Relaxed point defects in Mg3ZnO4 (Pm-3m)

Each is one defect in a periodic cell, named by the atoms that it adds and removes. Nearby atoms may have rearranged, and its site needn't be the most stable one. Unless it was free, the lattice is the bulk crystal's, which may come from another functional.

One O vacancy (Mg36O47Zn12, charge +2), loosely relaxed in r2SCAN:
95
Lattice="4.2227 8.4454 4.2227 4.2227 4.2227 -8.4454 -4.2227 8.4454 -4.2227" pbc="T T T"
O 0.056 12.667 -10.611
Mg 2.11 12.665 -10.356
O 2.126 16.893 -8.46
O 2.114 8.441 -8.444
Zn 4.216 8.479 -8.441
Mg 2.105 10.547 -8.415
O -0.001 10.555 -8.447
O 4.21 10.577 -8.45
Zn -0.01 12.667 -8.414
O 2.102 12.66 -8.39
Zn 4.234 12.664 -8.413
Mg 2.109 14.784 -8.42
Mg 2.116 16.892 -6.355
O 4.238 16.893 -6.362
O 2.111 6.332 -6.335
Mg 4.231 6.333 -6.336
O -0.056 8.443 -6.286
Mg 2.128 8.441 -6.337
O 4.235 8.441 -6.347
Mg 6.337 8.477 -6.325
O -2.112 10.521 -6.295
O 2.098 10.542 -6.319
Mg -0.007 10.554 -6.327
Mg 4.222 10.562 -6.325
O -0.018 12.663 -6.313
Mg 2.106 12.664 -6.317
O 4.217 12.666 -6.319
Mg 6.319 12.668 -6.332
O 2.111 14.778 -6.335
Mg 4.219 14.769 -6.334
O 6.342 14.763 -6.323
Mg 6.336 16.857 -6.327
Mg 4.227 19.002 -6.344
O 2.121 16.896 -4.281
Zn 4.234 16.889 -4.259
O 2.111 4.224 -4.227
Mg 2.128 6.33 -4.228
O 4.232 6.317 -4.235
O -0.057 6.381 -4.226
Zn 0.132 8.443 -4.227
O 2.134 8.437 -4.231
Zn 4.233 8.443 -4.225
O -0.063 10.5 -4.222
Mg 2.124 10.554 -4.224
O 4.221 10.554 -4.223
Mg 6.319 10.557 -4.224
Mg -2.112 10.761 -4.222
Zn 0.006 12.705 -4.223
O 2.094 12.663 -4.211
Zn 4.213 12.664 -4.219
O 6.313 12.673 -4.216
Zn 8.318 12.67 -4.223
O 0.009 14.807 -4.215
Mg 2.112 14.772 -4.25
O 4.212 14.792 -4.214
Mg 6.317 14.779 -4.219
Mg 2.112 16.893 -2.315
O -2.113 6.368 -2.153
O -0.062 8.44 -2.17
O -2.112 10.515 -2.154
O -0.001 4.221 -2.109
Mg 2.106 4.255 -2.121
Mg -0.007 6.339 -2.114
O 2.102 6.349 -2.124
Mg 4.225 6.341 -2.115
Mg 2.124 8.444 -2.114
O 4.227 8.444 -2.128
Mg -0.008 10.546 -2.116
O 2.098 10.537 -2.123
Mg 4.221 10.548 -2.122
O 6.345 10.568 -2.128
Mg 2.107 12.635 -2.123
O -0.001 12.666 -2.116
O 4.209 12.669 -2.095
Mg 6.317 12.669 -2.111
Mg 0.006 14.787 -2.111
O 2.109 14.821 -2.071
Mg 4.213 14.776 -2.112
O 0.056 2.064 0.001
O 2.11 4.285 0
Mg 2.111 6.356 0.001
O 2.112 8.444 0
Zn 4.213 8.444 -0.034
O -0.01 10.527 -0.011
Mg 2.11 10.532 -0.003
O 4.234 10.532 0.004
Mg 6.338 10.563 -0.032
Zn -0.012 12.633 -0.011
O 2.111 12.603 -0.002
Zn 4.232 12.631 0.004
Mg 2.111 14.573 -0.004
O 0.061 14.833 -0.004
O 2.122 6.352 2.121
Mg 4.227 10.548 2.113
O 4.284 8.447 2.168

One interstitial O atom (Mg36O49Zn12, charge -2), loosely relaxed in r2SCAN:
97
Lattice="4.2227 8.4454 4.2227 4.2227 4.2227 -8.4454 -4.2227 8.4454 -4.2227" pbc="T T T"
O 0.98 13.669 -11.664
Mg 2.082 12.66 -10.563
O 2.331 15.019 -10.334
O -0.26 12.38 -10.212
O 2.044 8.521 -8.458
Zn 0.006 8.442 -8.442
O -0.017 10.478 -8.36
Mg -2.096 10.573 -8.438
Mg 2.075 10.569 -8.448
Zn -0.023 12.647 -8.369
O 2.137 12.668 -8.422
Mg 2.135 14.805 -8.426
O 2.112 16.95 -8.381
O 0.08 8.427 -6.402
Mg 2.128 8.444 -6.368
Mg 0.013 6.348 -6.325
O 2.125 6.328 -6.34
Mg 4.234 6.347 -6.333
O 4.225 8.477 -6.301
Mg -0.007 10.521 -6.317
O -2.117 10.552 -6.331
O 2.122 10.566 -6.325
Mg 4.221 10.561 -6.325
O 0.004 12.673 -6.335
Mg 2.118 12.658 -6.339
O 4.225 12.658 -6.332
O 2.11 14.776 -6.332
Mg 4.229 14.783 -6.34
Mg 2.095 16.893 -6.32
O 4.211 16.886 -6.339
Mg 4.201 18.959 -6.298
O -1.791 8.176 -4.492
Zn 0 4.228 -4.223
O 0.079 6.27 -4.244
Mg 2.125 6.301 -4.226
O 4.224 6.363 -4.199
Zn 0.06 8.428 -4.244
Zn 4.233 8.441 -4.221
O 2.108 8.45 -4.219
Mg -2.136 10.556 -4.216
O 0.018 10.583 -4.222
Mg 2.109 10.557 -4.233
O 4.21 10.56 -4.217
Mg 6.33 10.561 -4.193
Zn -0.002 12.659 -4.212
O 2.119 12.656 -4.249
Zn 4.228 12.669 -4.222
O 6.322 12.657 -4.228
O 0.006 14.781 -4.238
Mg 2.12 14.761 -4.237
O 4.228 14.761 -4.242
Mg 6.322 14.811 -4.247
O 2.097 16.871 -4.229
O 2.039 4.209 -4.144
O -0.014 4.305 -2.187
O 2.13 14.72 -2.193
Mg -2.093 4.226 -2.097
Mg 2.073 4.221 -2.095
O -2.114 6.334 -2.115
Mg -0.007 6.35 -2.148
O 2.118 6.345 -2.101
Mg 4.213 6.336 -2.112
O 0.018 8.446 -2.088
Mg 2.105 8.437 -2.108
O 4.198 8.434 -2.104
Mg 4.211 10.541 -2.105
O 6.256 10.496 -2.096
Mg 0.015 10.58 -2.092
O 2.114 10.555 -2.115
Mg 6.314 12.642 -2.072
Mg -2.082 12.705 -2.084
O 0.064 12.727 -2.112
Mg 2.126 12.671 -2.13
O 4.221 12.651 -2.128
Mg 0.031 14.782 -2.121
Mg 2.154 16.866 -2.146
O -0.253 2.464 -0.275
Zn -0.017 4.309 -0.018
O 2.144 4.254 0.001
O 0.007 6.341 0.007
Mg 2.12 6.338 -0.003
O 2.112 8.435 -0.001
Zn 4.223 8.444 0.002
Zn -0.011 8.464 -0.011
O 4.204 10.539 -0.002
O 0.047 10.561 0.046
Mg 2.105 10.56 0.001
Zn -0.006 12.659 -0.008
O 2.107 12.666 -0.016
Mg 2.148 14.745 -0.025
O -0.003 14.77 -0.006
O 2.117 6.347 2.116
O 4.218 8.433 2.096
Mg 2.109 8.459 2.106
O 2.056 10.55 2.052
Mg 4.202 10.591 2.08
Zn 4.188 8.388 4.173

One interstitial Mg atom (Mg37O48Zn12, charge +2), loosely relaxed in r2SCAN:
97
Lattice="4.2227 8.4454 4.2227 4.2227 4.2227 -8.4454 -4.2227 8.4454 -4.2227" pbc="T T T"
Mg 0.831 13.527 -11.836
Mg 0.004 10.528 -10.526
O -0.028 12.625 -10.49
O 2.097 16.846 -8.465
Mg 2.097 6.375 -8.441
Zn 0.002 8.447 -8.441
O 2.112 8.459 -8.431
Mg 2.118 10.529 -8.406
Mg -2.101 10.562 -8.443
O 0.013 10.555 -8.443
Zn -0.003 12.663 -8.417
O 2.128 12.669 -8.397
Mg 2.103 14.771 -8.397
Mg 0.04 10.562 -6.372
Mg 2.1 4.226 -6.305
Mg 0.004 6.34 -6.324
O 2.116 6.364 -6.307
Mg -2.081 8.449 -6.346
O 0.003 8.456 -6.328
Mg 2.076 8.49 -6.325
O 4.23 8.517 -6.306
O -2.083 10.587 -6.332
O 2.118 10.569 -6.324
Mg 4.212 10.58 -6.319
O 0.008 12.672 -6.329
Mg 2.121 12.676 -6.32
O 4.217 12.678 -6.325
Mg 0.009 14.789 -6.32
O 2.119 14.783 -6.32
Mg 4.214 14.795 -6.317
Mg 2.122 16.876 -6.308
O 4.226 16.884 -6.332
Mg 4.083 6.583 -6.097
Mg -1.876 10.805 -4.364
Zn 0.005 4.224 -4.22
O 2.117 4.234 -4.22
Mg -2.08 6.306 -4.218
O 0.004 6.332 -4.211
Mg 2.075 6.339 -4.183
O 4.219 6.352 -4.166
O -2.045 8.403 -4.25
Zn 0.029 8.44 -4.227
O 2.117 8.45 -4.215
Zn 4.197 8.487 -4.154
Mg 6.216 10.427 -4.177
O 0.056 10.575 -4.228
Mg 2.126 10.566 -4.214
O 4.208 10.569 -4.207
Zn 0.069 12.709 -4.249
O 2.123 12.681 -4.214
Zn 4.188 12.687 -4.204
O 6.269 12.705 -4.194
O 0.016 14.791 -4.238
Mg 2.141 14.798 -4.226
O 4.231 14.79 -4.209
O 2.121 16.9 -4.214
O -2.223 10.458 -2.223
Mg 0.047 14.649 -2.231
Mg 0.006 2.152 -2.126
Mg -2.106 4.224 -2.106
O 0.015 4.237 -2.111
Mg 2.121 4.267 -2.148
O -2.085 6.325 -2.085
Mg 0.04 6.306 -2.105
O 2.122 6.346 -2.106
O 0.049 8.447 -2.096
Mg 2.126 8.453 -2.102
O 4.232 8.458 -2.101
Mg 0.051 10.548 -2.12
O 6.333 10.544 -2.122
O 2.127 10.56 -2.104
Mg 4.22 10.575 -2.082
O -0.019 12.624 -2.126
Mg 2.138 12.653 -2.101
O 4.233 12.678 -2.102
O 2.102 14.767 -2.112
Mg -1.892 8.298 -1.893
O -0.034 2.216 -0.036
Zn -0.001 4.271 -0.001
O 2.14 4.294 0.007
O 0.016 6.354 0.016
Mg 2.126 6.357 -0.011
Zn 0.035 8.454 0.034
O 2.121 8.455 -0.006
Zn 4.242 8.464 -0.035
O -0.021 10.541 -0.022
Mg 2.13 10.573 -0.009
O 4.237 10.567 0.008
Zn 0.01 12.603 0.009
O 2.114 12.662 0.002
O 0.026 14.67 0.025
Mg 2.012 8.503 2.011
O 4.252 8.482 2.044
Mg 2.108 4.253 2.108
O 2.103 10.56 2.102
O 2.157 6.383 2.156
Zn 3.752 7.938 3.75

One interstitial Mg atom (Mg37O48Zn12, charge +1, atomic moments summing to 0.8 μB), loosely relaxed in r2SCAN:
97
Lattice="4.2227 8.4454 4.2227 4.2227 4.2227 -8.4454 -4.2227 8.4454 -4.2227" pbc="T T T"
Mg 0.005 10.559 -10.548
O 0.015 12.681 -10.372
O 2.083 16.841 -8.461
Mg 2.12 6.349 -8.438
Zn 0.004 8.448 -8.443
O 2.106 8.459 -8.434
Mg 2.11 10.532 -8.411
Mg -2.102 10.564 -8.441
O 0.011 10.551 -8.439
Zn -0.007 12.666 -8.384
O 2.147 12.67 -8.39
Mg 2.102 14.771 -8.401
Mg 0.037 10.553 -6.366
Mg 2.122 4.228 -6.324
Mg 0.005 6.341 -6.325
O 2.118 6.361 -6.308
Mg -2.1 8.451 -6.324
O 0.01 8.454 -6.34
Mg 2.084 8.483 -6.333
O 4.225 8.515 -6.291
O -2.084 10.584 -6.328
O 2.118 10.568 -6.325
Mg 4.212 10.576 -6.319
O 0.011 12.671 -6.332
Mg 2.125 12.677 -6.323
O 4.207 12.677 -6.344
Mg 0.01 14.789 -6.319
O 2.121 14.786 -6.318
Mg 4.22 14.797 -6.312
Mg 2.13 16.884 -6.312
O 4.228 16.887 -6.324
Mg 4.108 6.558 -6.111
Mg -1.888 10.781 -4.339
Zn 0.003 4.225 -4.219
O 2.106 4.232 -4.213
Mg -2.102 6.336 -4.218
O 0.007 6.328 -4.213
Mg 2.08 6.331 -4.186
O 4.215 6.372 -4.155
Zn 0.062 8.443 -4.23
O 2.114 8.448 -4.213
O -1.925 8.459 -4.208
Zn 4.198 8.48 -4.158
Mg 6.22 10.434 -4.186
O 4.196 10.548 -4.203
O 0.068 10.595 -4.231
Mg 2.127 10.567 -4.213
Zn 0.065 12.703 -4.248
O 2.128 12.684 -4.216
Zn 4.171 12.685 -4.204
O 6.169 12.664 -4.227
O 0.02 14.771 -4.249
Mg 2.141 14.806 -4.221
O 4.23 14.796 -4.21
O 2.13 16.903 -4.218
Mg -3.442 9.237 -3.443
O -2.207 10.469 -2.207
Mg 0.037 14.657 -2.226
Mg 0.008 2.127 -2.103
Mg -2.106 4.226 -2.106
O 0.012 4.236 -2.117
Mg 2.113 4.26 -2.139
O -2.088 6.335 -2.088
Mg 0.035 6.31 -2.113
O 2.121 6.345 -2.105
O 0.056 8.448 -2.077
Mg 2.123 8.455 -2.099
O 4.23 8.461 -2.095
Mg 0.045 10.548 -2.122
O 2.128 10.564 -2.103
Mg 4.225 10.584 -2.082
O 6.338 10.551 -2.119
O -0.014 12.618 -2.141
Mg 2.134 12.662 -2.093
O 4.228 12.68 -2.093
O 2.104 14.774 -2.108
Mg -1.902 8.329 -1.903
Zn 4.242 8.462 -0.052
O 0.012 2.305 0.011
Zn 0 4.29 0
O 2.155 4.292 0.002
O 0.011 6.345 0.01
Mg 2.127 6.353 -0.012
Zn 0.031 8.454 0.031
O 2.102 8.454 -0.016
O -0.017 10.553 -0.018
Mg 2.134 10.574 -0.003
O 4.236 10.574 0.007
Zn 0.009 12.597 0.008
O 2.122 12.664 0.005
O -0.014 14.59 -0.014
O 4.219 8.441 1.946
Mg 2.011 8.49 2.011
Mg 2.107 4.242 2.106
O 2.134 6.361 2.133
O 2.109 10.558 2.108
Zn 3.747 7.949 3.747

One interstitial Zn atom (Mg36O48Zn13, charge +1, atomic moments summing to 0.9 μB), loosely relaxed in r2SCAN:
97
Lattice="4.2227 8.4454 4.2227 4.2227 4.2227 -8.4454 -4.2227 8.4454 -4.2227" pbc="T T T"
Mg 0.008 10.556 -10.539
O 0.008 12.68 -10.356
Mg 2.117 6.358 -8.431
Zn 0.012 8.453 -8.437
O 2.115 8.468 -8.435
Mg -2.1 10.567 -8.432
O 0.009 10.556 -8.432
Mg 2.109 10.552 -8.42
Zn -0.002 12.671 -8.372
O 2.144 12.677 -8.4
Mg 2.112 14.78 -8.407
O 2.087 16.85 -8.441
Mg 2.115 4.235 -6.316
Mg 0.014 6.345 -6.323
O 2.136 6.358 -6.311
Mg -2.092 8.457 -6.331
O 0.017 8.453 -6.337
Mg 2.102 8.476 -6.334
O 4.237 8.509 -6.29
O -2.088 10.58 -6.309
Mg 0.031 10.551 -6.349
O 2.122 10.57 -6.324
Mg 4.211 10.578 -6.313
O 0.013 12.672 -6.332
Mg 2.125 12.68 -6.325
O 4.201 12.681 -6.344
Mg 0.011 14.791 -6.324
O 2.124 14.79 -6.319
Mg 4.221 14.805 -6.31
Mg 2.132 16.886 -6.304
O 4.233 16.891 -6.318
Mg 4.174 6.508 -6.162
Mg -1.938 10.732 -4.272
Zn 0.053 12.681 -4.257
O 0.024 14.767 -4.257
Zn 0.009 4.23 -4.212
O 2.109 4.23 -4.206
Mg -2.093 6.333 -4.215
O 0.014 6.333 -4.215
Mg 2.097 6.328 -4.193
O 4.221 6.368 -4.166
Zn 0.075 8.448 -4.226
O 2.113 8.449 -4.21
O -1.909 8.457 -4.217
Zn 4.189 8.458 -4.17
Mg 6.189 10.409 -4.153
O 4.19 10.545 -4.199
O 0.057 10.591 -4.225
Mg 2.123 10.568 -4.212
O 2.128 12.685 -4.215
Zn 4.167 12.684 -4.203
O 6.158 12.676 -4.214
Mg 2.147 14.805 -4.227
O 4.232 14.799 -4.21
O 2.133 16.905 -4.217
Zn -3.59 9.09 -3.592
Mg 0.069 14.632 -2.256
Mg 0.016 2.135 -2.106
Mg -2.1 4.232 -2.101
O 0.011 4.245 -2.109
Mg 2.112 4.253 -2.122
Mg 0.026 6.329 -2.114
O 2.122 6.347 -2.102
O -2.094 6.353 -2.094
O 0.046 8.454 -2.079
Mg 2.122 8.457 -2.099
O 4.231 8.462 -2.094
O -2.137 10.527 -2.137
Mg 0.038 10.557 -2.112
O 2.126 10.567 -2.1
Mg 4.218 10.583 -2.077
O 6.335 10.557 -2.11
O 0.005 12.627 -2.136
Mg -2.102 12.677 -2.103
Mg 2.142 12.663 -2.091
O 4.229 12.682 -2.09
O 2.112 14.78 -2.11
Mg -1.95 8.393 -1.951
Zn 4.243 8.461 -0.056
O 0.012 2.328 0.012
Zn 0.008 4.314 0.007
O 2.156 4.287 0.014
O 0.02 6.353 0.019
Mg 2.133 6.356 -0.012
Zn 0.014 8.454 0.013
O 2.101 8.458 -0.022
O 0.001 10.558 0
Mg 2.136 10.582 -0.003
O 4.236 10.576 0.009
Zn 0.012 12.597 0.012
O 2.128 12.668 0.01
O 0.005 14.587 0.004
O 4.232 8.453 1.936
Mg 1.98 8.511 1.98
O 2.116 10.557 2.115
O 2.157 6.375 2.157
Zn 3.643 7.85 3.643

O in place of one Mg atom (Mg35O49Zn12, charge -2), loosely relaxed in r2SCAN:
96
Lattice="4.2227 8.4454 4.2227 4.2227 4.2227 -8.4454 -4.2227 8.4454 -4.2227" pbc="T T T"
O 0.084 12.414 -10.569
Mg 2.087 12.716 -10.561
Zn 0.022 12.77 -8.574
Mg -2.055 10.56 -8.467
Mg 2.126 10.558 -8.45
Mg 2.061 14.775 -8.512
Zn 0.032 8.434 -8.414
O 2.139 8.419 -8.434
O 0.031 10.524 -8.441
O 2.122 12.674 -8.442
O 2.117 16.877 -8.448
Zn 4.241 4.323 -8.345
Zn 4.24 8.301 -8.332
O 2.857 6.041 -6.713
Mg 2.237 4.183 -6.36
O -2.071 10.572 -6.389
Mg 6.285 8.378 -6.338
Mg -2.124 8.48 -6.325
O -0.056 8.496 -6.323
Mg 2.177 8.506 -6.311
O 4.233 8.628 -6.326
Mg 0.005 10.576 -6.346
O 2.118 10.586 -6.329
Mg 4.25 10.606 -6.337
O 0.012 12.663 -6.309
Mg 2.107 12.677 -6.344
O 4.24 12.683 -6.339
Mg 0.023 14.767 -6.283
O 2.144 14.772 -6.31
Mg 4.236 14.776 -6.346
Mg 2.115 16.866 -6.346
O 4.247 16.861 -6.332
Mg 4.261 18.917 -6.332
O 1.729 6.626 -5.966
Zn 4.221 8.354 -4.315
O 6.361 12.611 -4.29
Mg 6.446 14.758 -4.319
O 2.149 4.238 -4.243
Zn 0.044 4.266 -4.239
Mg -2.129 6.345 -4.187
O -0.062 6.351 -4.16
O -2.103 8.442 -4.226
Zn 0.019 8.443 -4.222
Mg -2.132 10.547 -4.174
Mg 6.357 10.533 -4.245
O 0.033 10.559 -4.231
Mg 2.143 10.571 -4.212
O 4.246 10.58 -4.209
Zn 0.008 12.645 -4.211
O 2.144 12.677 -4.213
Zn 4.271 12.67 -4.216
O 0.014 14.762 -4.217
Mg 2.125 14.775 -4.229
O 4.265 14.772 -4.21
O 2.133 16.875 -4.233
Mg 2.178 6.352 -4.107
O 2.134 8.511 -4.15
O 4.233 6.339 -4.037
Mg -2.06 4.213 -2.114
O 0.03 4.226 -2.145
Mg 2.128 4.207 -2.1
O -2.081 6.284 -2.092
Mg -0.005 6.32 -2.081
O 2.112 6.331 -2.066
O 0.028 8.438 -2.102
Mg 2.136 8.457 -2.093
O 4.24 8.451 -2.084
O 6.347 10.519 -2.12
O -1.966 10.553 -2.114
Mg 0.022 10.55 -2.117
O 2.128 10.576 -2.095
Mg 4.252 10.552 -2.126
O 0.03 12.671 -2.119
Mg 2.121 12.663 -2.107
O 4.257 12.685 -2.113
Mg 0.009 14.777 -2.105
O 2.105 14.778 -2.116
Mg 4.104 14.792 -2.1
O 0.09 2.092 -0.267
O 2.122 4.214 0.005
Mg 2.099 6.311 0.013
O 0.005 6.354 0.001
Zn 4.244 8.439 -0.009
Zn 0 8.453 -0.013
O 2.127 8.45 -0.003
O 0.028 10.557 0.006
Mg 2.131 10.565 -0.007
O 4.254 10.571 -0.032
Zn 0.002 12.649 -0.017
O 2.128 12.664 -0.01
O 0.015 14.735 -0.019
Mg 4.279 10.564 2.019
O 2.144 6.337 2.095
Mg 2.155 8.433 2.09
O 4.247 8.429 2.061
O 2.128 10.553 2.07

O in place of one Mg atom (Mg35O49Zn12, charge -4), loosely relaxed in r2SCAN:
96
Lattice="4.2227 8.4454 4.2227 4.2227 4.2227 -8.4454 -4.2227 8.4454 -4.2227" pbc="T T T"
Zn 0.018 12.673 -12.567
O 0.011 12.477 -10.563
Mg 0.042 10.49 -10.52
Mg 2.101 12.635 -10.548
Mg 1.702 14.848 -8.84
O 1.869 8.284 -8.571
Zn -0.001 12.657 -8.497
O 2.074 12.773 -8.482
Zn 4.148 12.781 -8.517
O -0.047 10.543 -8.43
O 2.281 16.935 -8.377
Mg 2.338 10.306 -8.266
Zn 4.367 7.818 -7.674
O 3.457 9.202 -6.956
O 1.935 6.286 -6.359
Mg 4.246 10.749 -6.37
Mg 2.036 12.776 -6.405
Mg 4.198 14.784 -6.372
Mg 2.102 16.844 -6.383
O 4.214 16.866 -6.357
Mg 2.184 4.258 -6.334
Mg 1.964 8.294 -6.35
O -0.06 8.434 -6.324
O -2.112 10.532 -6.337
Mg -0.022 10.606 -6.35
O 1.922 10.854 -6.284
O 4.244 12.741 -6.311
O 2.092 14.795 -6.257
O -0.098 12.672 -6.236
O 4.855 7.593 -5.823
Mg 2.168 6.275 -4.273
O 2.103 8.423 -4.266
Zn 4.146 8.432 -4.32
O 0.046 10.526 -4.256
Mg 2.112 10.575 -4.318
O 4.233 10.555 -4.253
Zn 0.02 4.219 -4.217
O 2.076 4.172 -4.24
Mg -2.101 6.307 -4.207
O -0.009 6.313 -4.237
O -2.101 8.38 -4.249
Zn -0.006 8.424 -4.224
Mg -2.059 10.474 -4.186
Mg 6.367 10.53 -4.217
Zn 0.005 12.62 -4.222
O 6.333 12.637 -4.23
O 2.116 12.689 -4.178
Zn 4.217 12.671 -4.226
O 4.163 14.723 -4.225
Mg 6.329 14.742 -4.221
O -0.009 14.772 -4.19
Mg 2.102 14.756 -4.216
O 2.094 16.877 -4.222
Zn 4.164 16.871 -4.245
O 4.091 6.15 -3.928
O 0.004 4.201 -2.187
O 0.094 8.4 -2.202
O 4.224 8.442 -2.157
O -1.754 10.371 -2.235
Mg 0.014 2.129 -2.135
Mg -2.061 4.18 -2.08
Mg 2.059 4.217 -2.055
O -2.074 6.279 -2.111
Mg 0.019 6.304 -2.073
O 2.082 6.306 -2.068
Mg 2.134 8.386 -2.128
Mg 0.128 10.485 -2.141
O 2.164 10.532 -2.15
Mg 4.245 10.534 -2.141
O 6.324 10.533 -2.116
Mg -1.929 12.61 -2.054
Mg 2.13 12.644 -2.118
O 4.203 12.622 -2.115
O 0.083 12.667 -2.123
Mg 4.175 14.733 -2.119
Mg 0.017 14.783 -2.101
O 2.112 14.764 -2.111
Mg 2.097 16.882 -2.099
Mg 4.183 6.3 -2.038
O 0.009 1.981 -0.175
O 0.078 6.64 -0.094
Mg 2.043 6.311 0.012
Zn 4.224 8.428 -0.009
O 2.202 8.461 -0.01
O 0.138 10.537 -0.023
Mg 2.162 10.529 -0.009
O 4.241 10.529 -0.021
Mg 6.334 10.555 -0.017
Zn 0.039 12.613 0.019
O 2.124 12.648 -0.02
O 0.039 14.772 -0.019
O 2.115 4.176 0.072
O 2.129 6.335 2.119
O 4.244 8.416 2.095
Mg 2.149 8.463 2.095
O 2.128 10.524 2.074

O in place of one Mg atom (Mg35O49Zn12, charge -1, atomic moments summing to 0.9 μB), loosely relaxed in r2SCAN:
96
Lattice="4.2227 8.4454 4.2227 4.2227 4.2227 -8.4454 -4.2227 8.4454 -4.2227" pbc="T T T"
O 0.037 12.457 -10.559
Mg 2.09 12.731 -10.558
Mg -2.068 10.544 -8.453
Mg 2.123 10.571 -8.456
Zn 0.013 12.768 -8.513
Mg 2.054 14.78 -8.515
O 2.116 16.876 -8.45
Zn 4.243 4.276 -8.389
Zn 0.023 8.432 -8.427
O 2.138 8.404 -8.425
Zn 4.234 8.366 -8.352
O 0.021 10.53 -8.442
O 2.108 12.681 -8.448
O 2.991 6.009 -6.675
O -2.086 10.56 -6.362
Mg 4.229 14.773 -6.354
Mg 6.282 8.377 -6.339
Mg -2.112 8.466 -6.328
O 0 8.462 -6.321
Mg 2.176 8.578 -6.305
O 4.219 8.628 -6.328
Mg 0.003 10.58 -6.338
O 2.11 10.607 -6.334
Mg 4.247 10.609 -6.338
O 0.005 12.663 -6.31
Mg 2.106 12.688 -6.34
O 4.239 12.683 -6.34
Mg 0.019 14.773 -6.277
O 2.141 14.777 -6.309
Mg 2.108 16.864 -6.344
O 4.246 16.859 -6.332
Mg 4.253 18.913 -6.337
O 1.873 6.573 -6.074
Mg 6.405 14.749 -4.358
O 2.146 4.243 -4.26
Zn 4.231 8.36 -4.309
Mg 6.348 10.525 -4.253
O 6.358 12.63 -4.263
Zn 0.037 4.248 -4.232
Mg -2.114 6.337 -4.199
O -0.004 6.351 -4.204
O -2.107 8.444 -4.223
Zn 0.014 8.466 -4.208
O 2.135 8.493 -4.175
Mg -2.133 10.556 -4.16
O 0.031 10.558 -4.232
Mg 2.141 10.576 -4.209
O 4.242 10.579 -4.208
Zn 0.008 12.647 -4.211
O 2.139 12.679 -4.21
Zn 4.247 12.663 -4.225
O 0.017 14.764 -4.212
Mg 2.125 14.774 -4.225
O 4.279 14.769 -4.203
O 2.139 16.874 -4.223
Mg 2.178 6.363 -4.083
O 4.22 6.341 -4.034
Mg -2.069 4.217 -2.122
O 0.024 4.227 -2.138
Mg 2.125 4.21 -2.093
O -2.09 6.305 -2.106
Mg 0.001 6.331 -2.087
O 2.107 6.329 -2.064
O 0.026 8.44 -2.111
O 4.235 8.448 -2.082
Mg 2.134 8.456 -2.092
Mg 4.247 10.533 -2.125
O 6.347 10.51 -2.118
O -1.957 10.552 -2.116
Mg 0.031 10.559 -2.112
O 2.138 10.572 -2.103
Mg 6.403 12.537 -2.141
O 0.034 12.674 -2.119
Mg 2.122 12.663 -2.104
O 4.274 12.687 -2.112
Mg 0.008 14.771 -2.109
O 2.12 14.78 -2.111
Mg 4.124 14.783 -2.104
O 0.043 2.104 -0.211
O 2.106 4.214 0.008
Mg 2.104 6.32 0.014
O -0.001 6.36 -0.004
Zn 4.237 8.436 -0.006
Zn -0.004 8.463 -0.015
O 2.128 8.452 -0.002
O 0.026 10.557 0.006
Mg 2.128 10.563 -0.014
O 4.254 10.569 -0.026
Zn -0.002 12.646 -0.019
O 2.138 12.668 -0.008
O 0.014 14.745 -0.014
Mg 4.261 10.561 2.028
O 2.138 6.34 2.1
Mg 2.147 8.428 2.085
O 4.246 8.433 2.078
O 2.124 10.552 2.067

O in place of one Mg atom (Mg35O49Zn12, charge -3, atomic moments summing to 0.9 μB), loosely relaxed in r2SCAN:
96
Lattice="4.2227 8.4454 4.2227 4.2227 4.2227 -8.4454 -4.2227 8.4454 -4.2227" pbc="T T T"
O -0.005 12.471 -10.564
Mg 2.078 12.575 -10.554
O 2.113 10.506 -10.55
Mg 1.979 14.753 -8.68
O 2.061 8.423 -8.453
O 4.211 10.628 -8.452
Zn -0.015 12.728 -8.535
O 2.11 16.901 -8.456
Zn 4.213 16.856 -8.451
Zn 4.215 4.294 -8.353
Mg 2.143 6.331 -8.392
O -0.019 10.529 -8.446
Mg 2.119 10.529 -8.406
O 2.083 12.648 -8.448
Zn 4.236 8.216 -8.126
O 3.856 8.908 -6.351
O -2.112 10.552 -6.357
Mg 2.05 12.713 -6.363
Mg 4.203 14.78 -6.358
Mg 2.058 16.853 -6.377
Mg 2.165 4.285 -6.333
O 1.939 6.335 -6.333
O 5.089 7.122 -6.311
Mg 1.998 8.413 -6.33
Mg -2.132 8.469 -6.31
O -0.056 8.453 -6.319
Mg -0.037 10.585 -6.323
O 1.999 10.683 -6.339
Mg 4.186 10.735 -6.346
O -0.044 12.665 -6.299
O 4.218 12.727 -6.344
O 2.105 14.778 -6.311
O 4.206 16.87 -6.346
Mg 4.199 18.936 -6.335
Zn 4.23 8.169 -4.594
Mg 2.135 6.315 -4.264
Mg 2.163 10.527 -4.281
Zn 0.006 4.225 -4.224
O 2.101 4.205 -4.234
O -0.031 6.319 -4.212
O -2.135 8.392 -4.233
Zn -0.02 8.446 -4.179
O 2.1 8.42 -4.223
O 0.059 10.54 -4.238
O 4.23 10.648 -4.217
Mg 6.303 10.558 -4.218
Zn 0.001 12.618 -4.227
O 2.108 12.687 -4.212
Zn 4.225 12.692 -4.207
O 6.337 12.672 -4.225
O -0.01 14.755 -4.196
Mg 2.102 14.778 -4.223
O 4.194 14.776 -4.23
O 2.108 16.879 -4.221
Zn 4.204 16.883 -4.223
Mg 2.118 19 -4.242
O 4.164 6.274 -3.991
Mg -2.226 10.532 -4.016
Mg -2.079 4.197 -2.083
O 0 4.211 -2.145
Mg 2.089 4.203 -2.082
Mg 0.019 6.279 -2.077
O 2.101 6.292 -2.073
Mg 4.203 6.32 -2.053
O 0.126 8.333 -2.125
Mg 2.172 8.384 -2.145
O 4.222 8.434 -2.066
O -1.671 10.209 -2.127
Mg 0.156 10.501 -2.132
O 2.151 10.542 -2.12
Mg 4.228 10.525 -2.15
O 6.309 10.526 -2.119
Mg -2.024 12.73 -2.115
O 0.034 12.668 -2.116
Mg 2.126 12.659 -2.12
O 4.204 12.658 -2.097
Mg 0.009 14.801 -2.103
O 2.105 14.77 -2.11
Mg 4.182 14.773 -2.096
O -0.047 2.065 -0.22
Zn -0.024 8.472 -0.059
O 2.11 4.226 0.022
Mg 2.06 6.329 0.004
O 2.125 8.445 0.009
Zn 4.218 8.432 -0.009
Mg 2.132 10.543 0.004
O 0.058 10.555 0.004
O 4.227 10.553 -0.013
O 2.103 12.654 -0.011
O -0.011 14.745 -0.019
Mg 2.096 14.755 0.01
O 2.118 6.359 2.112
O 4.226 8.426 2.079
Mg 2.133 8.476 2.114
O 2.097 10.557 2.086
Mg 4.236 10.567 2.063
